Relaxed structures: F-43m GaSb(110) on Pnma LaYO3(001)

2 cells of GaSb(110) on 1 of LaYO3(001), with [001] along [100]; the film is strained by −0.6% and −1.8% in the plane and +0.7% along its normal. The learned potential PET-MAD placed the film on the substrate, for up to three pairs of terminations. DFT then relaxed up to 6 Å on each side of the interface, with the rest of the substrate held and the rest of the film rigid, and the same atoms of each slab alone.

The strained slab of F-43m GaSb(110) alone (22 Ga and 22 Sb atoms), relaxed in r2SCAN+rVV10:
44
Lattice="6.0746 0 0 0 8.4871 0 0 0 35.84" pbc="T T F"
Sb 0.548 2.103 6.767
Sb 0.548 6.345 6.767
Ga 5.328 4.224 7.556
Ga 5.329 8.467 7.555
Ga 1.798 2.108 9.123
Ga 1.797 6.352 9.123
Sb 3.354 4.229 9.26
Sb 3.354 8.473 9.26
Sb 0.354 2.101 11.376
Ga 4.879 4.223 11.415
Sb 0.353 6.344 11.376
Ga 4.879 8.466 11.415
Ga 1.829 2.095 13.572
Sb 3.369 4.216 13.572
Ga 1.829 6.339 13.572
Sb 3.369 8.46 13.572
Sb 0.332 2.094 15.746
Ga 4.867 4.217 15.746
Sb 0.332 6.338 15.746
Ga 4.867 8.461 15.746
Ga 1.829 2.095 17.921
Sb 3.369 4.216 17.921
Ga 1.829 6.339 17.921
Sb 3.369 8.46 17.921
Sb 0.332 2.094 20.095
Ga 4.867 4.217 20.095
Sb 0.332 6.338 20.095
Ga 4.867 8.461 20.095
Ga 1.829 2.095 22.27
Sb 3.369 4.216 22.27
Ga 1.829 6.339 22.27
Sb 3.369 8.46 22.27
Ga 4.881 4.223 24.426
Ga 4.881 8.466 24.426
Sb 0.356 2.101 24.465
Sb 0.356 6.344 24.465
Sb 3.354 4.228 26.577
Sb 3.354 8.472 26.577
Ga 1.798 2.108 26.717
Ga 1.798 6.351 26.717
Ga 5.327 4.223 28.282
Ga 5.327 8.467 28.282
Sb 0.546 2.101 29.073
Sb 0.546 6.345 29.073
